Relaxed surfaces of LiZn3Ga (Cmcm)

Miller indices refer to the conventional cell with roughly a = 4.3 Å, b = 11.8 Å, c = 5.8 Å. A slab's termination, or an adsorbate's site, needn't be the most stable one. Unless it was free, the lattice is the bulk crystal's, which may come from another functional.

A (011) slab (10 Ga, 10 Li and 30 Zn atoms), relaxed in r2SCAN+rVV10:
50
Lattice="4.2942 0 0 0 13.2484 0 0 0 25.7578" pbc="T T F"
Li 2.147 6.003 6.838
Zn 2.147 8.777 7.476
Ga 0 12.667 7.479
Zn 2.147 11.367 7.636
Zn 0 2.042 7.651
Zn 0 4.781 7.848
Zn 0 7.332 7.776
Zn 2.147 0.708 8.066
Ga 2.147 3.403 8.082
Li 0 10.04 8.144
Ga 2.147 7.305 9.622
Zn 2.147 9.91 9.891
Li 0 0.574 10.13
Zn 0 3.438 10.063
Zn 0 6.041 10.209
Zn 2.147 12.496 10.259
Zn 2.147 1.996 10.433
Zn 0 8.552 10.712
Li 2.147 4.766 10.799
Ga 0 11.157 10.899
Ga 0 2.066 12.284
Zn 0 4.639 12.441
Li 2.147 8.422 12.365
Zn 2.147 11.318 12.605
Zn 2.147 0.669 12.684
Zn 0 7.204 13.074
Zn 0 9.804 13.153
Zn 2.147 3.234 13.317
Li 0 12.7 13.393
Ga 2.147 5.807 13.474
Ga 2.147 9.965 14.859
Li 0 3.107 14.959
Zn 2.147 12.569 15.046
Zn 0 5.877 15.325
Zn 2.147 1.832 15.548
Zn 0 8.625 15.499
Li 2.147 7.299 15.627
Zn 2.147 4.435 15.694
Zn 0 11.211 15.867
Ga 0 0.568 16.136
Li 2.147 11.081 17.614
Ga 0 4.47 17.676
Zn 0 7.165 17.692
Zn 2.147 3.092 17.91
Zn 2.147 0.541 17.981
Zn 2.147 5.831 18.107
Zn 0 9.754 18.121
Ga 2.147 8.455 18.279
Zn 0 12.344 18.282
Li 0 1.87 18.92

A (110) slab (6 Ga, 6 Li and 18 Zn atoms), relaxed in r2SCAN+rVV10:
30
Lattice="5.7523 0 0 0 6.3417 0 0 0 25.2818" pbc="T T F"
Li 1.438 2.817 6.758
Ga 4.314 3.185 7.099
Zn 0.06 5.103 7.713
Zn 2.816 5.103 7.713
Zn 4.314 0.874 8.182
Zn 1.438 0.674 8.587
Zn 0.078 2.808 9.276
Zn 2.798 2.808 9.276
Li 4.314 5.12 9.99
Ga 1.438 4.879 10.164
Ga 4.314 1.428 11.036
Li 1.438 1.28 11.091
Zn 2.959 3.541 11.884
Zn 5.67 3.541 11.884
Zn 4.314 5.695 12.573
Zn 1.438 5.534 12.709
Zn 0.083 1.347 13.397
Zn 2.793 1.347 13.397
Ga 1.438 3.46 14.246
Li 4.314 3.608 14.191
Ga 4.314 0.009 15.118
Li 1.438 6.109 15.291
Zn 2.954 2.08 16.006
Zn 5.674 2.08 16.006
Zn 4.314 4.214 16.695
Zn 1.438 4.014 17.1
Zn 2.936 6.127 17.569
Zn 5.692 6.127 17.569
Ga 1.438 1.703 18.183
Li 4.314 2.071 18.524

A (152) slab (14 Ga, 14 Li and 42 Zn atoms), relaxed in r2SCAN+rVV10:
70
Lattice="8.5619 0 0 1.7109 10.1942 0 0 0 25.9995" pbc="T T F"
Li 0.335 0.358 7.19
Ga 1.212 5.286 7.415
Zn 1.168 2.866 7.891
Zn 1.694 7.766 7.885
Zn 2.959 0.959 7.955
Zn 3.524 6.04 8.134
Ga 4.05 8.612 8.085
Li 3.809 3.441 8.318
Li 7.268 4.192 8.323
Zn 6.395 9.158 8.344
Zn 5.433 1.364 8.63
Zn 5.791 6.681 8.875
Ga 8.74 9.456 8.981
Zn 8.399 6.643 9.228
Zn 7.902 1.732 9.382
Zn 1.827 4.679 9.836
Zn 2.587 9.79 9.911
Ga 1.849 2.071 10.289
Zn 4.348 5.024 10.449
Li 2.83 7.117 10.491
Zn 5.012 10.123 10.475
Ga 5.879 2.997 10.611
Li 6.813 8.123 10.769
Zn 6.842 5.478 11.011
Zn 5.847 0.405 11.192
Zn 9.346 8.573 11.346
Zn 8.347 3.373 11.448
Ga 9.217 5.947 11.839
Li 8.536 0.737 12.118
Li 3.834 1.797 12.247
Zn 2.262 3.858 12.184
Ga 4.879 6.83 12.349
Zn 3.259 8.884 12.295
Zn 5.77 9.386 12.793
Zn 4.81 4.189 12.919
Zn 6.54 2.206 13.08
Zn 7.29 7.204 13.206
Zn 9.801 7.706 13.705
Ga 8.182 9.76 13.65
Zn 0.526 2.537 13.815
Li 7.516 4.599 13.752
Li 2.813 5.659 13.881
Ga 2.132 0.448 14.16
Zn 3.003 3.023 14.551
Zn 3.715 8.017 14.653
Zn 5.502 5.991 14.807
Zn 4.508 0.917 14.988
Li 6.248 8.467 15.23
Ga 5.471 3.399 15.389
Zn 8.049 6.467 15.524
Li 1.668 9.473 15.508
Zn 7.002 1.372 15.551
Ga 0.939 4.324 15.71
Zn 1.911 6.8 16.089
Zn 0.961 1.717 16.163
Zn 3.448 4.664 16.618
Zn 4.662 9.947 16.772
Ga 4.321 7.134 17.019
Zn 7.27 9.909 17.124
Zn 5.916 5.032 17.37
Li 4.081 2.203 17.676
Li 7.541 2.954 17.682
Zn 6.666 7.432 17.655
Zn 7.825 0.355 17.865
Ga 9.011 7.978 17.914
Zn 8.39 5.437 18.045
Zn 1.62 3.53 18.108
Zn 2.805 8.824 18.115
Ga 1.576 1.11 18.584
Li 2.453 6.038 18.81

A (132) slab (12 Ga, 12 Li and 36 Zn atoms), relaxed in r2SCAN+rVV10:
60
Lattice="8.5619 0 0 -2.5436 8.404 0 0 0 24.9822" pbc="T T F"
Li 2.007 2.457 6.877
Ga 4.865 6.723 7.012
Zn -0.661 3.112 7.162
Li 5.802 1.478 7.251
Zn 2.312 7.292 7.335
Zn 0.056 0.617 7.417
Zn 5.669 4.29 7.412
Ga 0.484 5.421 7.45
Zn -0.041 8.049 7.445
Zn 3.073 4.933 7.61
Ga 3.848 2.971 9.047
Li -1.722 7.028 9.067
Zn 4.192 7.984 9.182
Zn 4.294 0.498 9.341
Zn 1.316 3.773 9.361
Zn -1.148 4.52 9.424
Zn 1.739 1.184 9.463
Ga 7.81 1.958 9.637
Zn 4.861 5.445 9.619
Li 2.18 6.379 9.882
Li 5.802 3.396 11.084
Ga 0.116 7.736 11.183
Zn 3.117 4.313 11.268
Zn 6.23 0.858 11.395
Zn 0.189 0.179 11.455
Zn 0.601 5.202 11.487
Zn 6.664 5.945 11.51
Zn 3.759 1.753 11.607
Li 1.068 2.69 11.835
Ga 4.209 6.77 11.761
Li 2.163 8.162 13.147
Ga -0.978 4.082 13.221
Zn 2.015 0.694 13.375
Zn 5.585 2.269 13.527
Zn 5.129 4.907 13.472
Zn 2.63 5.649 13.495
Zn -0.456 1.59 13.588
Zn 0.113 6.538 13.714
Ga 3.115 3.116 13.799
Li 5.99 7.455 13.898
Li 1.051 4.472 15.1
Ga 6.526 0.489 15.345
Zn -1.631 5.406 15.363
Zn 4.035 1.263 15.519
Zn 1.48 1.95 15.641
Zn 4.378 6.332 15.558
Zn 1.915 7.079 15.621
Zn 7.6 2.868 15.8
Li 4.952 3.823 15.915
Ga -0.617 7.88 15.935
Zn 0.158 5.919 17.372
Zn 3.271 2.802 17.537
Ga 2.747 5.43 17.533
Zn 5.718 1.83 17.565
Zn 0.919 3.56 17.647
Zn 6.123 6.561 17.57
Li -0.028 0.969 17.731
Zn 3.891 7.74 17.82
Ga 6.927 4.129 17.97
Li 1.224 8.395 18.105

A (221) slab (12 Ga, 12 Li and 36 Zn atoms), relaxed in r2SCAN+rVV10:
60
Lattice="6.3417 0 0 -1.4539 12.1935 0 0 0 25.4683" pbc="T T F"
Ga 1.609 12.154 6.872
Zn 5.058 1.32 7.372
Li -0.091 5.497 7.564
Li 1.203 9.473 7.69
Zn 0.693 2.781 7.804
Zn 2.58 4.497 7.91
Zn 0.903 0.182 8.071
Zn 3.54 10.998 8.125
Zn 2.893 1.963 8.653
Ga 4.851 3.612 8.782
Ga 1.831 6.854 8.848
Zn 3.633 8.586 8.94
Zn 4.113 5.991 9.342
Zn -0.395 7.655 9.369
Zn -0.79 10.191 9.486
Zn 1.393 11.59 9.651
Li 5.277 0.868 9.934
Li 1.227 4.211 9.99
Zn 1.39 8.988 10.577
Ga 1.425 1.409 10.827
Ga 3.417 10.554 10.945
Zn 3.542 2.946 10.997
Zn 5.389 4.742 11.235
Zn 0.907 6.521 11.51
Li 4.318 7.762 11.647
Li -0.071 10.85 11.886
Zn 3.595 0.506 12.001
Ga 3.165 5.315 12.143
Zn 5.707 2.101 12.172
Zn 1.113 4.012 12.507
Zn 2.321 9.52 12.961
Ga 0.269 8.217 13.325
Zn 4.069 11.432 13.297
Zn 1.292 0.833 13.467
Li 3.505 2.682 13.582
Li 5.458 5.77 13.821
Zn 2.527 7.011 13.958
Zn 4.386 8.79 14.233
Ga 0.017 2.978 14.523
Zn -0.108 10.586 14.471
Ga 2.01 12.124 14.641
Zn 2.044 4.544 14.891
Li 5.953 0.471 15.535
Li 2.207 9.322 15.478
Zn 2.041 1.942 15.817
Zn 4.224 3.341 15.982
Zn 3.829 5.877 16.099
Zn -0.679 7.541 16.126
Zn -0.199 4.946 16.528
Ga 1.603 6.678 16.62
Ga 4.925 9.92 16.686
Zn 0.541 11.569 16.815
Zn -0.106 2.535 17.343
Zn 3.985 1.157 17.398
Zn 0.854 9.035 17.558
Zn 2.741 10.751 17.664
Li 2.231 4.06 17.778
Li 3.525 8.036 17.904
Zn 6.172 0.019 18.097
Ga 1.825 1.378 18.597

A (221) slab (18 Ga, 18 Li and 54 Zn atoms), relaxed in r2SCAN+rVV10:
90
Lattice="6.3417 0 0 -1.4539 12.1935 0 0 0 31.1867" pbc="T T F"
Ga 1.59 12.152 6.915
Zn 4.98 1.383 7.405
Li 1.196 9.484 7.665
Zn 0.587 2.874 7.818
Li -0.336 5.638 7.769
Zn 2.493 4.623 7.917
Zn 0.846 0.239 8.018
Zn 3.522 11.008 8.148
Zn 2.804 2.019 8.651
Ga 1.675 6.949 8.79
Ga 4.738 3.671 8.862
Zn 3.611 8.552 8.995
Zn -0.822 10.168 9.433
Zn 1.359 11.646 9.643
Zn 3.778 5.959 9.771
Li 5.267 0.948 9.959
Li 1.299 4.053 9.981
Zn -0.531 7.488 9.967
Zn 1.374 9.119 10.506
Ga 1.462 1.45 10.881
Ga 3.425 10.6 10.942
Zn 3.61 2.942 11.123
Zn 5.534 4.724 11.219
Zn 1.368 6.266 11.403
Li 3.716 7.867 11.666
Li -0.172 10.976 11.775
Zn 3.583 0.46 12.038
Zn 5.724 1.994 12.301
Zn 1.357 3.696 12.487
Ga 3.451 5.211 12.636
Ga -0.015 8.246 12.647
Zn 2.097 9.741 13.018
Zn 4.094 11.434 13.281
Zn 1.36 0.815 13.521
Li -0.192 5.551 13.58
Li 3.646 2.532 13.755
Zn 2.107 7.213 13.82
Zn 4.246 8.732 14.097
Zn -0.093 10.435 14.37
Ga -0.006 2.879 14.666
Ga 2.017 11.995 14.679
Zn 2.111 4.399 14.92
Zn 4.089 6.05 15.058
Zn -0.109 7.591 15.307
Li 6.13 0.184 15.582
Li 2.191 9.26 15.605
Zn 2.089 1.853 15.879
Zn 4.233 3.394 16.128
Zn -0.131 5.045 16.266
Ga 1.986 6.565 16.521
Ga 4.851 9.643 16.507
Zn 0.619 11.203 16.817
Zn 4.075 0.712 17.089
Zn -0.127 2.231 17.367
Li 4.676 6.912 17.432
Li 2.172 3.893 17.607
Zn 0.621 8.629 17.666
Zn 2.774 10.203 17.906
Zn 4.771 11.897 18.169
Ga 1.996 1.198 18.54
Ga 4.871 4.233 18.551
Zn 0.624 5.748 18.699
Zn 2.598 7.45 18.886
Zn 4.739 8.984 19.149
Li 0.698 10.662 19.411
Li 4.605 1.577 19.521
Zn 0.612 3.178 19.784
Zn 2.788 4.72 19.968
Zn 4.712 6.502 20.064
Ga 3.443 11.038 20.244
Ga 0.519 7.995 20.305
Zn 0.607 0.326 20.681
Zn 2.511 1.956 21.219
Li 0.681 5.391 21.206
Li 3.055 8.496 21.227
Zn 4.544 3.485 21.415
Zn -0.832 9.991 21.544
Zn 1.348 11.469 21.754
Zn 4.711 0.892 22.191
Ga 3.584 5.773 22.325
Ga 0.306 2.495 22.397
Zn -0.824 7.425 22.536
Zn 3.346 10.629 23.038
Zn 1.134 9.205 23.169
Zn -0.513 4.821 23.27
Li 2.316 3.806 23.417
Zn 1.393 6.57 23.369
Li -0.669 12.153 23.522
Zn 3.342 8.061 23.781
Ga -1.064 9.486 24.272

A (112) slab (10 Ga, 10 Li and 30 Zn atoms), relaxed in r2SCAN+rVV10:
50
Lattice="6.3417 0 0 -2.9077 9.9194 0 0 0 25.7429" pbc="T T F"
Li 4.167 0.442 7.137
Ga 2.995 5.457 7.724
Zn 1.804 7.639 7.697
Zn 3.715 3.089 7.878
Li -0.402 5.681 7.967
Ga 1.775 1.346 8.17
Zn 3.492 9.493 8.3
Zn -0.291 8.685 8.581
Zn 1.421 3.809 8.825
Zn -0.565 2.163 9.038
Zn 4.076 7.226 9.311
Zn 3.595 1.02 9.951
Zn 2.097 5.921 10.183
Ga 1.965 8.639 10.289
Li 3.843 3.627 10.438
Zn -0.099 7.202 10.778
Li -1.621 9.388 10.79
Ga -0.005 4.524 10.855
Zn 1.357 2.159 10.953
Zn 5.539 0.829 11.634
Zn 4.243 5.814 11.689
Zn 2.107 4.37 12.343
Ga 3.411 2.01 12.618
Li 2.157 7.014 12.641
Zn 0.669 9.254 12.566
Li -0.176 2.861 13.102
Ga -1.431 7.866 13.124
Zn 1.311 0.621 13.177
Zn -0.127 5.505 13.4
Zn 4.079 4.062 14.053
Zn 2.783 9.046 14.109
Zn 0.623 7.716 14.79
Ga 1.985 5.351 14.888
Li 3.601 0.487 14.953
Zn 2.079 2.673 14.965
Li 4.479 6.248 15.305
Ga 0.016 1.237 15.454
Zn -0.117 3.955 15.56
Zn -1.615 8.855 15.792
Zn 4.246 2.649 16.432
Zn 2.545 7.713 16.705
Zn 0.559 6.066 16.918
Zn 2.271 1.19 17.162
Zn 4.83 0.382 17.443
Ga 0.205 8.529 17.573
Li 2.382 4.194 17.776
Zn -1.735 6.786 17.865
Zn 0.176 2.236 18.046
Ga -1.015 4.418 18.019
Li -2.187 9.433 18.606

A (100) slab (10 Ga, 10 Li and 30 Zn atoms), relaxed in r2SCAN+rVV10:
50
Lattice="5.7523 0 0 0 11.9344 0 0 0 22.6483" pbc="T T F"
Li 1.438 1.248 6.629
Li 4.314 10.687 6.629
Zn 1.438 5.932 6.819
Zn 4.314 6.002 6.819
Zn 0.025 3.819 6.932
Zn 2.851 3.819 6.932
Zn 2.901 8.116 6.932
Zn 5.727 8.116 6.932
Ga 4.314 1.719 6.999
Ga 1.438 10.215 6.999
Zn 4.314 0.069 9.056
Zn 0.094 2.196 9.12
Zn 2.782 2.196 9.12
Li 4.314 4.578 9.113
Li 1.438 7.357 9.113
Zn 2.97 9.739 9.12
Zn 5.658 9.739 9.12
Zn 1.438 11.865 9.056
Ga 1.438 4.458 9.234
Ga 4.314 7.476 9.234
Li 1.438 1.328 11.324
Ga 4.314 1.478 11.324
Zn 2.974 3.736 11.324
Zn 5.655 3.736 11.324
Zn 1.438 5.938 11.324
Zn 4.314 5.996 11.324
Zn 0.097 8.198 11.324
Zn 2.779 8.198 11.324
Ga 1.438 10.456 11.324
Li 4.314 10.607 11.324
Ga 1.438 4.458 13.414
Ga 4.314 7.476 13.414
Zn 0.094 2.196 13.528
Zn 2.782 2.196 13.528
Li 4.314 4.578 13.536
Li 1.438 7.357 13.536
Zn 2.97 9.739 13.528
Zn 5.658 9.739 13.528
Zn 4.314 0.069 13.592
Zn 1.438 11.865 13.592
Ga 4.314 1.719 15.649
Ga 1.438 10.215 15.649
Zn 0.025 3.819 15.716
Zn 2.851 3.819 15.716
Zn 2.901 8.116 15.716
Zn 5.727 8.116 15.716
Zn 1.438 5.932 15.829
Zn 4.314 6.002 15.829
Li 1.438 1.248 16.019
Li 4.314 10.687 16.019
